Relaxed structures from a DFT study of Ta at the Σ5 (210)[001] symmetric tilt grain boundary in fcc Ir

They can include metastable forms and reference structures, such as a clean host or a free molecule. Learned potentials proposed many of the starting structures, and made any amorphous part.

A periodic cell (Ir149Ta), relaxed in r2SCAN with the first 25 atoms held:
150
Lattice="9.6125 4.2988 0 0 8.5976 0 0 0 26.6006" pbc="T T T"
Ir 0 0.479 1.174
Ir 1.923 4.778 1.174
Ir 5.767 4.778 1.174
Ir 3.845 9.077 1.174
Ir 7.69 9.077 1.174
Ir 0 3.017 1.84
Ir 3.845 3.017 1.84
Ir 1.923 7.316 1.84
Ir 5.767 7.316 1.84
Ir 7.69 11.615 1.84
Ir 0 2.996 24.702
Ir 3.845 2.996 24.702
Ir 1.923 7.295 24.702
Ir 5.767 7.295 24.702
Ir 7.69 11.594 24.702
Ir 0 0.45 25.368
Ir 1.923 4.749 25.368
Ir 5.767 4.749 25.368
Ir 3.845 9.048 25.368
Ir 7.69 9.048 25.368
Ir 1.922 2.208 26.577
Ir 0 6.507 26.577
Ir 3.845 6.507 26.577
Ir 7.69 6.507 26.577
Ir 5.767 10.806 26.577
Ir 1.923 1.302 2.746
Ir 0 5.6 2.747
Ir 3.845 5.6 2.746
Ir 7.69 5.6 2.747
Ir 5.767 9.899 2.746
Ir 1.922 3.86 3.643
Ir 5.767 3.86 3.643
Ir 0 8.158 3.642
Ir 3.845 8.158 3.643
Ir 7.689 8.159 3.642
Ir 0 2.159 4.45
Ir 3.845 2.159 4.448
Ir 1.922 6.458 4.45
Ir 5.767 6.457 4.45
Ir 7.689 10.757 4.45
Ir 3.844 4.734 5.325
Ir 7.69 4.735 5.322
Ir 1.922 9.033 5.324
Ir 5.766 9.033 5.324
Ir 9.611 9.034 5.322
Ir 1.922 3.02 6.227
Ir 5.767 3.02 6.227
Ir 3.845 7.318 6.227
Ir 7.69 7.318 6.226
Ir 9.611 11.617 6.226
Ir 1.921 5.61 7.005
Ir 5.768 5.611 7.005
Ir 9.611 5.611 7.004
Ir 3.844 9.911 7.003
Ir 7.69 9.909 7.004
Ir -0.001 3.895 7.91
Ir 3.845 3.893 7.91
Ir 7.69 3.894 7.91
Ir 1.923 8.194 7.908
Ir 5.767 8.194 7.908
Ir 1.922 2.173 8.784
Ir -0.001 6.471 8.781
Ir 3.844 6.468 8.785
Ir 7.689 6.471 8.781
Ir 5.766 10.771 8.784
Ir 0 0.472 9.587
Ir 1.922 4.773 9.59
Ir 5.766 4.773 9.589
Ir 3.844 9.072 9.58
Ir 7.688 9.07 9.587
Ir 3.844 3.034 10.492
Ir 1.923 7.328 10.483
Ir 5.766 7.328 10.483
Ir 9.611 7.321 10.486
Ir 7.69 11.62 10.486
Ir 1.919 1.309 11.398
Ir 0.006 5.603 11.389
Ir 3.844 5.615 11.403
Ir 7.682 5.603 11.389
Ir 5.769 9.907 11.398
Ir 3.844 8.184 12.039
Ir 1.916 3.855 12.065
Ir 5.772 3.856 12.064
Ir 0 8.149 12.059
Ir 7.689 8.149 12.059
Ir 9.581 6.404 13.214
Ir 7.72 10.703 13.214
Ir 3.845 2.079 13.286
Ir 1.912 6.39 13.293
Ir 5.777 6.39 13.293
Ir 3.846 8.069 14.449
Ir 1.918 3.825 14.472
Ir 5.774 3.824 14.472
Ir 0.001 8.112 14.47
Ir 7.69 8.111 14.47
Ir 1.914 1.288 15.138
Ir 3.845 5.592 15.136
Ir 7.721 5.561 15.122
Ir 5.776 9.885 15.138
Ir 9.582 9.861 15.122
Ir 3.845 2.995 16.044
Ir 1.929 7.292 16.04
Ir 5.761 7.292 16.041
Ir 9.609 7.305 16.054
Ir 7.694 11.604 16.054
Ir 0.007 0.437 16.941
Ir 1.919 4.734 16.948
Ir 5.772 4.734 16.948
Ta 3.845 9.039 16.913
Ir 7.683 9.034 16.941
Ir 1.919 2.135 17.749
Ir 5.771 10.733 17.749
Ir 3.845 6.427 17.755
Ir 7.694 6.441 17.755
Ir 9.609 10.739 17.754
Ir 3.845 3.833 18.635
Ir 7.713 3.891 18.64
Ir 1.925 8.156 18.622
Ir 5.765 8.155 18.621
Ir 9.59 8.189 18.641
Ir 0.006 1.273 19.529
Ir 1.922 5.576 19.528
Ir 5.766 5.576 19.528
Ir 3.844 9.873 19.507
Ir 7.684 9.871 19.529
Ir 1.919 2.983 20.309
Ir 5.773 2.982 20.309
Ir 3.846 7.29 20.306
Ir 7.71 7.275 20.333
Ir 9.594 11.573 20.333
Ir 0.001 4.705 21.221
Ir 3.845 4.703 21.213
Ir 7.688 4.705 21.221
Ir 1.925 9.002 21.213
Ir 5.764 9.002 21.212
Ir 0.003 2.126 22.085
Ir 3.846 2.136 22.112
Ir 1.925 6.43 22.086
Ir 5.766 6.43 22.086
Ir 7.688 10.724 22.084
Ir 1.922 3.831 22.897
Ir 5.768 3.832 22.896
Ir 0.002 8.126 22.9
Ir 3.845 8.133 22.892
Ir 7.689 8.126 22.9
Ir 1.919 1.275 23.79
Ir 3.845 5.575 23.79
Ir 7.691 5.575 23.795
Ir 5.771 9.872 23.791
Ir 9.611 9.874 23.794

A slab (Ir149Ta), relaxed in r2SCAN with the first 25 atoms held:
150
Lattice="9.6125 4.2988 0 0 8.5976 0 0 0 38" pbc="T T F"
Ir 3.841 2.992 17.566
Ir 1.919 7.29 17.566
Ir 5.764 7.291 17.566
Ir 9.609 7.291 17.566
Ir 7.686 11.589 17.566
Ir 1.919 4.738 18.228
Ir 5.764 4.738 18.228
Ir 9.609 4.738 18.228
Ir 3.841 9.037 18.228
Ir 7.686 9.037 18.228
Ir 1.919 2.225 19.44
Ir 3.841 6.523 19.44
Ir 7.686 6.523 19.44
Ir 5.764 10.822 19.44
Ir 9.609 10.822 19.44
Ir 1.919 4.814 20.633
Ir 5.764 4.814 20.633
Ir 9.609 4.814 20.633
Ir 3.841 9.113 20.633
Ir 7.686 9.113 20.633
Ir 3.841 3.043 21.301
Ir 1.919 7.341 21.301
Ir 5.764 7.341 21.301
Ir 9.609 7.341 21.301
Ir 7.686 11.64 21.301
Ir 3.844 2.126 6.448
Ir 1.918 6.443 6.492
Ir 5.77 6.444 6.492
Ir 9.607 6.385 6.495
Ir 7.691 10.684 6.495
Ir 1.888 3.843 7.193
Ir 5.797 3.843 7.193
Ir 7.719 8.111 7.221
Ir 3.841 8.151 7.22
Ir 9.578 12.409 7.22
Ir 1.921 1.229 7.988
Ir 7.688 5.531 8.002
Ir 3.843 5.567 8.018
Ir 5.762 9.826 7.99
Ir 9.61 9.83 8.001
Ta 3.842 3.011 8.828
Ir 0.008 3.01 8.917
Ir 1.919 7.31 8.924
Ir 5.767 7.31 8.924
Ir 7.677 11.608 8.917
Ir 1.931 4.723 9.783
Ir 5.753 4.724 9.783
Ir 9.607 4.735 9.795
Ir 3.842 9.035 9.78
Ir 7.69 9.035 9.795
Ir 1.923 2.129 10.603
Ir 3.842 6.404 10.621
Ir 7.71 6.454 10.62
Ir 5.761 10.727 10.603
Ir 9.587 10.754 10.62
Ir 3.842 3.847 11.491
Ir 0.001 3.851 11.479
Ir 7.682 3.851 11.479
Ir 1.919 8.149 11.486
Ir 5.765 8.149 11.486
Ir 1.913 5.561 12.356
Ir 5.768 5.561 12.356
Ir 9.592 5.556 12.381
Ir 3.841 9.87 12.359
Ir 7.702 9.855 12.381
Ir 1.917 2.976 13.166
Ir 5.767 2.976 13.167
Ir 3.842 7.278 13.168
Ir 7.685 7.278 13.179
Ir 9.611 11.577 13.179
Ir 3.841 4.706 14.097
Ir 7.684 4.7 14.08
Ir 1.92 9.004 14.081
Ir 5.763 9.004 14.081
Ir 9.611 8.999 14.079
Ir 3.841 2.124 14.936
Ir 1.918 6.42 14.936
Ir 5.765 6.42 14.937
Ir 9.608 6.418 14.941
Ir 7.687 10.717 14.942
Ir 1.914 3.822 15.751
Ir 5.769 3.823 15.751
Ir 3.841 8.121 15.751
Ir 7.686 8.12 15.754
Ir 9.61 12.418 15.754
Ir 3.841 5.569 16.647
Ir 1.918 1.275 16.655
Ir 7.685 5.572 16.656
Ir 5.763 9.873 16.655
Ir 9.609 9.871 16.656
Ir 1.919 1.323 22.217
Ir 3.841 5.622 22.216
Ir 7.686 5.622 22.217
Ir 5.763 9.921 22.217
Ir 9.608 9.921 22.217
Ir 1.92 3.885 23.098
Ir 5.765 3.885 23.098
Ir 3.842 8.184 23.098
Ir 7.688 8.184 23.098
Ir 9.609 12.483 23.098
Ir 3.841 2.182 23.914
Ir 1.918 6.481 23.914
Ir 5.764 6.481 23.914
Ir 9.609 6.481 23.914
Ir 7.686 10.78 23.914
Ir 3.842 4.753 24.798
Ir 7.687 4.753 24.798
Ir 1.92 9.052 24.798
Ir 5.765 9.052 24.798
Ir 9.61 9.052 24.798
Ir 1.919 3.039 25.673
Ir 5.764 3.039 25.673
Ir 3.841 7.338 25.673
Ir 7.686 7.338 25.673
Ir 9.609 11.636 25.673
Ir 1.92 5.631 26.498
Ir 5.765 5.631 26.498
Ir 9.61 5.631 26.498
Ir 3.842 9.93 26.498
Ir 7.687 9.93 26.498
Ir 3.842 3.908 27.381
Ir 7.687 3.908 27.381
Ir 1.919 8.206 27.381
Ir 5.764 8.207 27.381
Ir 9.609 8.207 27.381
Ir 1.921 2.208 28.216
Ir 3.843 6.507 28.216
Ir 7.688 6.507 28.216
Ir 5.766 10.806 28.216
Ir 9.611 10.806 28.216
Ir 1.919 4.792 29.069
Ir 5.764 4.792 29.069
Ir 9.609 4.792 29.069
Ir 3.842 9.091 29.068
Ir 7.687 9.091 29.068
Ir -0.001 3.01 30.012
Ir 3.844 3.01 30.012
Ir 1.921 7.308 30.012
Ir 5.766 7.308 30.012
Ir 7.689 11.607 30.012
Ir 1.921 1.308 30.764
Ir 3.843 5.607 30.764
Ir 7.688 5.606 30.764
Ir 5.766 9.905 30.764
Ir 9.611 9.905 30.764
Ir 1.922 3.892 31.499
Ir 5.767 3.892 31.499
Ir 0 8.191 31.499
Ir 3.845 8.191 31.499
Ir 7.689 8.191 31.499

A slab (Ir149Ta), relaxed in r2SCAN with the first 25 atoms held:
150
Lattice="9.6125 4.2988 0 0 8.5976 0 0 0 38" pbc="T T F"
Ir 3.841 2.992 17.566
Ir 1.919 7.29 17.566
Ir 5.764 7.291 17.566
Ir 9.609 7.291 17.566
Ir 7.686 11.589 17.566
Ir 1.919 4.738 18.228
Ir 5.764 4.738 18.228
Ir 9.609 4.738 18.228
Ir 3.841 9.037 18.228
Ir 7.686 9.037 18.228
Ir 1.919 2.225 19.44
Ir 3.841 6.523 19.44
Ir 7.686 6.523 19.44
Ir 5.764 10.822 19.44
Ir 9.609 10.822 19.44
Ir 1.919 4.814 20.633
Ir 5.764 4.814 20.633
Ir 9.609 4.814 20.633
Ir 3.841 9.113 20.633
Ir 7.686 9.113 20.633
Ir 3.841 3.043 21.301
Ir 1.919 7.341 21.301
Ir 5.764 7.341 21.301
Ir 9.609 7.341 21.301
Ir 7.686 11.64 21.301
Ir 0 2.115 6.498
Ir 3.845 2.115 6.498
Ir 1.922 6.414 6.498
Ir 5.767 6.414 6.498
Ir 7.69 10.713 6.498
Ir 1.921 3.823 7.243
Ir 5.766 3.823 7.243
Ir 3.843 8.122 7.243
Ir 7.688 8.122 7.243
Ir 9.611 12.421 7.243
Ir 1.921 1.226 7.984
Ir 3.844 5.525 7.984
Ir 7.688 5.525 7.984
Ir 5.766 9.823 7.984
Ir 9.611 9.823 7.984
Ir 3.843 3.009 8.925
Ir 1.921 7.308 8.925
Ir 5.766 7.308 8.925
Ir 9.611 7.308 8.925
Ir 7.688 11.607 8.925
Ir 1.92 4.728 9.799
Ir 5.766 4.728 9.799
Ir 9.61 4.728 9.799
Ir 3.843 9.027 9.799
Ir 7.688 9.027 9.799
Ir 1.92 2.124 10.61
Ir 3.843 6.423 10.61
Ir 7.688 6.423 10.61
Ir 5.765 10.722 10.61
Ir 9.61 10.722 10.61
Ir 3.842 3.847 11.49
Ir 7.687 3.847 11.49
Ir 1.92 8.145 11.49
Ir 5.765 8.145 11.49
Ir 9.61 8.146 11.49
Ir 1.919 5.561 12.367
Ir 5.764 5.561 12.367
Ir 9.609 5.561 12.367
Ir 3.841 9.86 12.367
Ir 7.686 9.86 12.367
Ir 1.92 2.974 13.17
Ir 5.765 2.974 13.17
Ir 3.842 7.273 13.169
Ir 7.687 7.273 13.17
Ir 9.61 11.572 13.17
Ir 3.842 4.699 14.084
Ir 7.687 4.699 14.085
Ir 1.919 8.998 14.085
Ir 5.764 8.998 14.085
Ir 9.609 8.998 14.085
Ir 3.842 2.119 14.94
Ir 1.919 6.417 14.94
Ir 5.764 6.417 14.94
Ir 9.61 6.418 14.94
Ir 7.687 10.716 14.94
Ir 1.92 3.819 15.751
Ir 5.764 3.819 15.751
Ir 3.842 8.117 15.751
Ir 7.687 8.118 15.751
Ir 9.609 12.417 15.751
Ir 1.919 1.272 16.656
Ir 3.841 5.571 16.656
Ir 7.686 5.572 16.656
Ir 5.763 9.87 16.656
Ir 9.608 9.871 16.656
Ir 1.918 1.323 22.218
Ir 3.841 5.623 22.216
Ir 7.685 5.622 22.217
Ir 5.763 9.921 22.217
Ir 9.61 9.921 22.216
Ir 1.916 3.885 23.097
Ir 5.769 3.885 23.098
Ir 3.842 8.185 23.098
Ir 7.688 8.184 23.096
Ir 9.608 12.483 23.096
Ir 3.841 2.186 23.915
Ir 1.916 6.482 23.919
Ir 5.766 6.482 23.919
Ir 9.608 6.48 23.912
Ir 7.686 10.778 23.912
Ir 3.842 4.763 24.772
Ir 7.685 4.752 24.802
Ir 1.919 9.053 24.801
Ir 5.765 9.053 24.801
Ir 9.611 9.051 24.802
Ir 1.925 3.04 25.677
Ir 5.758 3.04 25.677
Ir 3.841 7.334 25.676
Ir 7.686 7.339 25.671
Ir 9.609 11.638 25.671
Ir 1.92 5.627 26.506
Ir 5.764 5.627 26.507
Ir 9.596 5.623 26.486
Ir 3.842 9.926 26.5
Ir 7.7 9.922 26.486
Ir 0.006 3.909 27.381
Ir 3.842 3.898 27.399
Ir 7.678 3.91 27.381
Ir 1.922 8.2 27.385
Ir 5.762 8.201 27.385
Ir 1.928 2.201 28.216
Ir 3.843 6.485 28.218
Ir 7.706 6.521 28.214
Ir 5.757 10.8 28.216
Ir 9.591 10.82 28.213
Ir 0 0.488 29.062
Ir 1.932 4.785 29.091
Ir 5.751 4.785 29.09
Ir 3.842 9.099 29.074
Ir 7.684 9.085 29.062
Ir 0.033 3.004 30.01
Ir 1.919 7.313 30.029
Ir 5.768 7.314 30.027
Ir 7.654 11.601 30.01
Ta 3.843 3.04 30.081
Ir 1.899 1.301 30.772
Ir 7.712 5.609 30.751
Ir 3.843 5.672 30.778
Ir 5.787 9.899 30.772
Ir 9.586 9.908 30.751
Ir 1.938 3.882 31.54
Ir 5.75 3.883 31.541
Ir 7.729 8.15 31.489
Ir 3.844 8.283 31.518
Ir 9.571 12.45 31.489

A slab (Ir149Ta), relaxed in r2SCAN with the first 25 atoms held:
150
Lattice="9.6125 4.2988 0 0 8.5976 0 0 0 38" pbc="T T F"
Ir 3.841 2.992 17.566
Ir 1.919 7.29 17.566
Ir 5.764 7.291 17.566
Ir 9.609 7.291 17.566
Ir 7.686 11.589 17.566
Ir 1.919 4.738 18.228
Ir 5.764 4.738 18.228
Ir 9.609 4.738 18.228
Ir 3.841 9.037 18.228
Ir 7.686 9.037 18.228
Ir 1.919 2.225 19.44
Ir 3.841 6.523 19.44
Ir 7.686 6.523 19.44
Ir 5.764 10.822 19.44
Ir 9.609 10.822 19.44
Ir 1.919 4.814 20.633
Ir 5.764 4.814 20.633
Ir 9.609 4.814 20.633
Ir 3.841 9.113 20.633
Ir 7.686 9.113 20.633
Ir 3.841 3.043 21.301
Ir 1.919 7.341 21.301
Ir 5.764 7.341 21.301
Ir 9.609 7.341 21.301
Ir 7.686 11.64 21.301
Ir -0.001 2.117 6.497
Ir 3.845 2.117 6.497
Ir 1.922 6.416 6.497
Ir 5.767 6.416 6.497
Ir 7.689 10.715 6.497
Ir 1.921 3.825 7.242
Ir 5.766 3.825 7.242
Ir 3.843 8.124 7.242
Ir 7.688 8.124 7.242
Ir 9.611 12.423 7.242
Ir 1.921 1.227 7.983
Ir 3.843 5.526 7.984
Ir 7.688 5.526 7.984
Ir 5.766 9.825 7.984
Ir 9.611 9.825 7.984
Ir 3.843 3.01 8.924
Ir 1.92 7.309 8.925
Ir 5.765 7.309 8.924
Ir 9.611 7.309 8.924
Ir 7.688 11.608 8.924
Ir 1.92 4.729 9.798
Ir 5.765 4.729 9.798
Ir 9.611 4.729 9.798
Ir 3.843 9.028 9.798
Ir 7.688 9.028 9.798
Ir 1.92 2.126 10.61
Ir 3.843 6.424 10.609
Ir 7.688 6.424 10.61
Ir 5.765 10.723 10.61
Ir 9.61 10.723 10.61
Ir 3.842 3.848 11.489
Ir 7.687 3.848 11.489
Ir 1.92 8.147 11.489
Ir 5.765 8.147 11.489
Ir 9.61 8.147 11.489
Ir 1.919 5.562 12.367
Ir 5.764 5.562 12.367
Ir 9.609 5.562 12.367
Ir 3.841 9.861 12.367
Ir 7.686 9.861 12.367
Ir 1.92 2.975 13.17
Ir 5.765 2.975 13.169
Ir 3.842 7.274 13.169
Ir 7.687 7.274 13.169
Ir 9.61 11.572 13.169
Ir 3.842 4.7 14.084
Ir 7.687 4.7 14.084
Ir 1.919 8.999 14.084
Ir 5.764 8.999 14.084
Ir 9.609 8.999 14.084
Ir 3.842 2.119 14.94
Ir 1.919 6.418 14.94
Ir 5.764 6.418 14.94
Ir 9.609 6.418 14.94
Ir 7.687 10.716 14.94
Ir 1.919 3.818 15.75
Ir 5.764 3.819 15.751
Ir 3.842 8.118 15.751
Ir 7.687 8.117 15.751
Ir 9.609 12.417 15.751
Ir 1.918 1.272 16.655
Ir 3.841 5.571 16.655
Ir 7.686 5.571 16.655
Ir 5.763 9.87 16.655
Ir 9.608 9.87 16.655
Ir 1.919 1.322 22.213
Ir 3.841 5.625 22.213
Ir 7.686 5.623 22.214
Ir 5.764 9.922 22.214
Ir 9.608 9.924 22.213
Ir 1.92 3.883 23.097
Ir 5.764 3.885 23.098
Ir 3.842 8.186 23.097
Ir 7.687 8.184 23.097
Ir 9.61 12.485 23.097
Ir 3.843 2.184 23.92
Ir 1.918 6.483 23.915
Ir 5.765 6.481 23.911
Ir 9.606 6.483 23.92
Ir 7.685 10.78 23.911
Ir 3.842 4.755 24.793
Ir 7.692 4.754 24.789
Ir 1.919 9.056 24.802
Ir 5.76 9.053 24.79
Ir 9.609 9.055 24.793
Ir 1.919 3.045 25.657
Ir 5.761 3.036 25.676
Ir 3.838 7.341 25.673
Ir 7.688 7.335 25.676
Ir 9.611 11.641 25.673
Ir 0.003 1.331 26.513
Ir 1.92 5.626 26.5
Ir 5.764 5.63 26.49
Ir 3.837 9.928 26.513
Ir 7.687 9.929 26.49
Ir 3.843 3.906 27.378
Ir 7.673 3.898 27.351
Ir 1.919 8.207 27.391
Ir 5.777 8.197 27.351
Ir 9.608 8.204 27.378
Ir 3.846 6.506 28.217
Ir 7.696 6.5 28.218
Ir 5.757 10.799 28.218
Ir 9.607 10.804 28.218
Ir 1.92 2.198 28.27
Ir 0.011 0.489 29.095
Ir 1.919 4.766 29.07
Ir 5.792 4.808 29.058
Ir 3.828 9.086 29.096
Ir 7.659 9.107 29.058
Ir 3.847 3.02 30.011
Ir 1.921 7.278 29.983
Ir 5.772 7.321 29.985
Ir 9.607 7.318 30.012
Ir 7.681 11.621 29.983
Ir 3.87 5.601 30.746
Ir 9.584 9.9 30.746
Ir 7.706 5.606 30.775
Ir 5.747 9.904 30.775
Ta 1.921 1.35 30.899
Ir 5.777 3.893 31.498
Ir 1.921 3.95 31.541
Ir 0.017 8.207 31.535
Ir 3.825 8.208 31.535
Ir 7.678 8.193 31.497
